Relaxed structures from a DFT study of SiMe3(NHSiMe3) adsorbed on Si(100)-(2×1), with one H on each dimer atom

They can include metastable forms and reference structures, such as a clean host or a free molecule. Learned potentials proposed many of the starting structures, and made any amorphous part.

A slab (C6H43NSi58), relaxed in r2SCAN+rVV10 with the first 32 atoms held:
108
Lattice="10.8715 0 0 0 10.8715 0 0 0 34" pbc="T T F"
H 0.806 0.806 5.006
H 6.239 0.804 5
H 1.912 1.912 5.006
H 7.35 1.914 5
H 3.524 3.524 5.006
H 8.957 3.522 5
H 4.63 4.63 5.006
H 10.068 4.632 5
H 0.804 6.239 5
H 6.242 6.242 5.006
H 7.348 7.348 5.006
H 1.914 7.35 5
H 3.522 8.957 5
H 8.959 8.959 5.006
H 4.632 10.068 5
H 10.066 10.066 5.006
Si 0 0 5.928
Si 5.436 0 5.928
Si 2.718 2.718 5.928
Si 8.154 2.718 5.928
Si 0 5.436 5.928
Si 5.436 5.436 5.928
Si 2.718 8.154 5.928
Si 8.154 8.154 5.928
Si 4.077 1.359 7.287
Si 9.513 1.359 7.287
Si 1.359 4.077 7.287
Si 6.795 4.077 7.287
Si 4.077 6.795 7.287
Si 9.513 6.795 7.287
Si 1.359 9.513 7.287
Si 6.795 9.513 7.287
Si 8.132 0.022 8.644
Si 5.459 2.695 8.644
Si 10.848 2.741 8.643
Si 8.176 5.413 8.644
Si 2.694 5.461 8.642
Si 0.024 8.131 8.644
Si 5.412 8.178 8.643
Si 2.742 10.848 8.644
Si 1.359 1.36 9.916
Si 4.075 4.079 9.915
Si 6.792 6.796 9.917
Si 9.514 9.513 9.919
Si 6.795 1.357 10.084
Si 9.512 4.077 10.083
Si 1.361 6.797 10.086
Si 4.078 9.512 10.086
Si 0.003 0.002 11.234
Si 2.718 2.72 11.229
Si 5.43 5.438 11.233
Si 8.151 8.154 11.232
Si 8.154 2.715 11.482
Si 0.001 5.436 11.482
Si 2.72 8.155 11.49
Si 5.438 10.869 11.488
Si 9.589 1.281 12.725
Si 4 1.438 12.72
Si 1.435 4.001 12.723
Si 6.715 4.15 12.715
Si 4.155 6.721 12.736
Si 9.436 6.87 12.718
Si 6.874 9.434 12.731
Si 1.285 9.592 12.729
Si 2.211 0.517 13.942
Si 0.505 2.214 13.944
Si 4.929 3.223 13.942
Si 3.224 4.925 13.944
Si 7.648 5.933 13.933
Si 10.366 8.657 13.937
Si 8.665 10.364 13.948
Si 5.952 7.641 13.951
H 2.601 0.164 15.337
H 0.129 2.593 15.339
H 5.309 2.845 15.336
H 2.839 5.288 15.341
H 8.02 5.532 15.322
H 5.591 8.012 15.349
H 10.745 8.255 15.322
H 8.291 10.752 15.34
H 2.481 8.336 15.677
H 8.409 7.781 16.368
C 2.875 8.36 16.697
H 3.631 9.147 16.743
H 0.2 10.325 16.693
H 3.384 7.409 16.879
H 9.427 4.911 17.249
H 0.745 6.564 17.238
C 8.406 8.076 17.421
H 8.617 9.148 17.46
C 0.652 10.27 17.686
H 1.348 0.235 17.786
N 0.407 7.323 17.815
H 7.394 7.921 17.804
Si 1.528 8.636 17.965
C 9.277 5.272 18.27
Si 9.664 7.095 18.405
H 10.726 10.424 18.419
H 8.238 5.064 18.538
H 9.918 4.682 18.929
C 2.311 8.687 19.664
H 3.03 9.507 19.743
H 2.84 7.755 19.877
C 9.566 7.662 20.184
H 9.803 8.725 20.282
H 1.562 8.826 20.447
H 8.558 7.519 20.581
H 10.262 7.107 20.816

A slab (C6H43NSi58), relaxed in r2SCAN+rVV10 with the first 32 atoms held:
108
Lattice="10.8715 0 0 0 10.8715 0 0 0 34" pbc="T T F"
H 0.806 0.806 5.006
H 6.239 0.804 5
H 1.912 1.912 5.006
H 7.35 1.914 5
H 3.524 3.524 5.006
H 8.957 3.522 5
H 4.63 4.63 5.006
H 10.068 4.632 5
H 0.804 6.239 5
H 6.242 6.242 5.006
H 7.348 7.348 5.006
H 1.914 7.35 5
H 3.522 8.957 5
H 8.959 8.959 5.006
H 4.632 10.068 5
H 10.066 10.066 5.006
Si 0 0 5.928
Si 5.436 0 5.928
Si 2.718 2.718 5.928
Si 8.154 2.718 5.928
Si 0 5.436 5.928
Si 5.436 5.436 5.928
Si 2.718 8.154 5.928
Si 8.154 8.154 5.928
Si 4.077 1.359 7.287
Si 9.513 1.359 7.287
Si 1.359 4.077 7.287
Si 6.795 4.077 7.287
Si 4.077 6.795 7.287
Si 9.513 6.795 7.287
Si 1.359 9.513 7.287
Si 6.795 9.513 7.287
Si 8.13 0.024 8.643
Si 5.46 2.694 8.643
Si 10.849 2.74 8.644
Si 8.177 5.413 8.645
Si 2.695 5.46 8.642
Si 0.022 8.132 8.643
Si 5.413 8.177 8.645
Si 2.742 10.848 8.645
Si 1.36 1.359 9.919
Si 4.078 4.078 9.913
Si 6.795 6.796 9.92
Si 9.511 9.513 9.918
Si 6.794 1.357 10.085
Si 9.512 4.076 10.084
Si 1.36 6.798 10.082
Si 4.079 9.514 10.087
Si 2.722 2.721 11.229
Si 5.435 5.434 11.232
Si 8.15 8.158 11.236
Si -0.001 10.87 11.233
Si 5.438 -0.001 11.491
Si 8.152 2.715 11.485
Si 0 5.439 11.479
Si 2.719 8.155 11.486
Si 9.588 1.28 12.725
Si 4 1.438 12.725
Si 1.438 4.007 12.716
Si 6.717 4.151 12.725
Si 4.154 6.717 12.724
Si 9.438 6.872 12.72
Si 6.874 9.438 12.739
Si 1.281 9.588 12.727
Si 2.204 0.515 13.936
Si 0.505 2.222 13.931
Si 4.924 3.229 13.946
Si 3.221 4.932 13.945
Si 7.652 5.938 13.939
Si 5.947 7.637 13.942
Si 10.368 8.654 13.948
Si 8.669 10.363 13.956
H 2.57 0.156 15.335
H 0.13 2.615 15.322
H 5.298 2.857 15.345
H 2.84 5.309 15.34
H 8.029 5.563 15.335
H 5.567 7.987 15.341
H 10.75 8.253 15.334
H 8.301 10.751 15.348
H 5.13 10.776 15.716
H 2.842 8.746 16.324
H 0.122 0.394 16.456
H 6.278 9.918 16.744
C 5.485 10.669 16.746
H 5.938 0.748 17.043
H 3.929 7.781 17.331
C 3.243 8.632 17.335
H 0.359 9.743 17.314
C 0.128 10.803 17.447
H 3.326 1.481 17.526
H 1.079 3.082 17.764
H 9.986 0.003 17.851
Si 4.109 10.188 17.919
N 2.991 0.64 17.977
H 2.409 8.37 17.993
Si 1.371 0.758 18.581
C 0.963 2.575 18.726
H 10.802 2.727 19.05
H 1.617 3.073 19.446
H 5.562 9.011 19.555
C 4.85 9.839 19.601
H 5.377 10.715 19.986
H 1.508 9.72 20.172
C 1.264 10.783 20.245
H 4.081 9.572 20.33
H 0.253 10.854 20.652
H 1.952 0.36 20.965

A slab (C6H43NSi58), relaxed in r2SCAN+rVV10 with the first 32 atoms held:
108
Lattice="10.8715 0 0 0 10.8715 0 0 0 34" pbc="T T F"
H 0.806 0.806 5.006
H 6.239 0.804 5
H 1.912 1.912 5.006
H 7.35 1.914 5
H 3.524 3.524 5.006
H 8.957 3.522 5
H 4.63 4.63 5.006
H 10.068 4.632 5
H 0.804 6.239 5
H 6.242 6.242 5.006
H 7.348 7.348 5.006
H 1.914 7.35 5
H 3.522 8.957 5
H 8.959 8.959 5.006
H 4.632 10.068 5
H 10.066 10.066 5.006
Si 0 0 5.928
Si 5.436 0 5.928
Si 2.718 2.718 5.928
Si 8.154 2.718 5.928
Si 0 5.436 5.928
Si 5.436 5.436 5.928
Si 2.718 8.154 5.928
Si 8.154 8.154 5.928
Si 4.077 1.359 7.287
Si 9.513 1.359 7.287
Si 1.359 4.077 7.287
Si 6.795 4.077 7.287
Si 4.077 6.795 7.287
Si 9.513 6.795 7.287
Si 1.359 9.513 7.287
Si 6.795 9.513 7.287
Si 8.131 0.023 8.645
Si 5.46 2.695 8.644
Si 10.848 2.742 8.643
Si 8.178 5.411 8.643
Si 2.696 5.458 8.644
Si 0.024 8.131 8.645
Si 5.413 8.177 8.643
Si 2.741 10.849 8.643
Si 1.359 1.36 9.916
Si 4.079 4.077 9.918
Si 6.795 6.792 9.915
Si 9.514 9.514 9.919
Si 6.797 1.36 10.086
Si 9.511 4.075 10.085
Si 1.359 6.794 10.084
Si 4.078 9.514 10.082
Si 0 0.005 11.235
Si 2.719 2.716 11.231
Si 5.438 5.435 11.235
Si 8.155 8.148 11.229
Si 5.437 0 11.484
Si 8.155 2.717 11.492
Si 10.87 5.433 11.484
Si 2.72 8.155 11.482
Si 9.591 1.283 12.736
Si 4.001 1.435 12.725
Si 1.435 3.998 12.721
Si 6.719 4.154 12.732
Si 4.154 6.721 12.724
Si 9.436 6.868 12.725
Si 6.874 9.431 12.717
Si 1.286 9.591 12.719
Si 2.214 0.504 13.946
Si 0.515 2.21 13.949
Si 4.92 3.231 13.941
Si 3.219 4.933 13.939
Si 5.945 7.647 13.944
Si 10.374 8.656 13.936
Si 8.662 10.354 13.937
Si 7.648 5.943 13.95
H 2.593 0.124 15.341
H 0.161 2.598 15.346
H 5.278 2.863 15.341
H 2.842 5.308 15.335
H 8.028 5.569 15.343
H 5.564 8.032 15.338
H 10.772 8.275 15.322
H 8.261 10.713 15.327
H 7.609 2.233 15.822
H 8.316 8.221 16.365
H 10.355 10.698 16.63
H 9.115 2.307 16.735
C 8.042 2.506 16.788
H 7.91 3.584 16.918
H 4.918 1.467 17.378
C 8.477 8.062 17.434
H 9.3 7.353 17.542
H 6.685 10.241 17.585
C 10.407 10.467 17.696
H 7.577 7.586 17.836
H 0.391 9.805 17.854
N 7.47 10.711 18.018
H 10.619 0.529 18.225
Si 7.261 1.549 18.198
C 5.424 1.888 18.251
H 5.214 2.961 18.26
Si 8.826 9.674 18.318
H 4.97 1.449 19.143
H 9.153 1.896 19.782
C 8.08 2.106 19.784
H 7.963 3.184 19.92
C 9.042 9.332 20.144
H 9.886 8.661 20.324
H 8.148 8.867 20.564
H 7.645 1.608 20.653
H 9.228 10.252 20.702

The free adsorbate (C6H19NSi2), relaxed in r2SCAN+rVV10:
28
C6H19NSi2
Si 1.423 0.635 -0.294
C 2.746 0.423 -1.597
H 2.322 0.458 -2.603
H 3.499 1.211 -1.526
H 3.264 -0.532 -1.485
C 0.534 2.263 -0.534
H 0.084 2.326 -1.527
H 1.226 3.102 -0.423
H -0.263 2.404 0.2
C 2.223 0.643 1.398
H 2.758 -0.291 1.583
H 1.479 0.758 2.189
H 2.939 1.463 1.495
C -1.71 -2.709 0.045
Si -1.311 -0.885 0.122
C -1.422 -0.27 1.885
C -2.555 0.058 -0.911
N 0.304 -0.675 -0.468
H -1.629 -3.09 -0.976
H -2.73 -2.904 0.384
H -1.033 -3.291 0.674
H -0.746 -0.823 2.54
H -1.168 0.79 1.964
H -2.438 -0.387 2.271
H -3.573 -0.089 -0.541
H -2.528 -0.269 -1.953
H -2.35 1.131 -0.899
H 0.653 -1.451 -1.014
